Relaxed crystal structures

CuHgTe2 (I-42d), relaxed in r2SCAN:
{"group": "I-42d", "cell": {"a": 6.223, "c": 12.205}, "sites": [["Cu", "4a", 0, 0, 0], ["Hg", "4b", 0, 0, 0.5], ["Te", "8d", 0.2097, 0.25, 0.125]]}
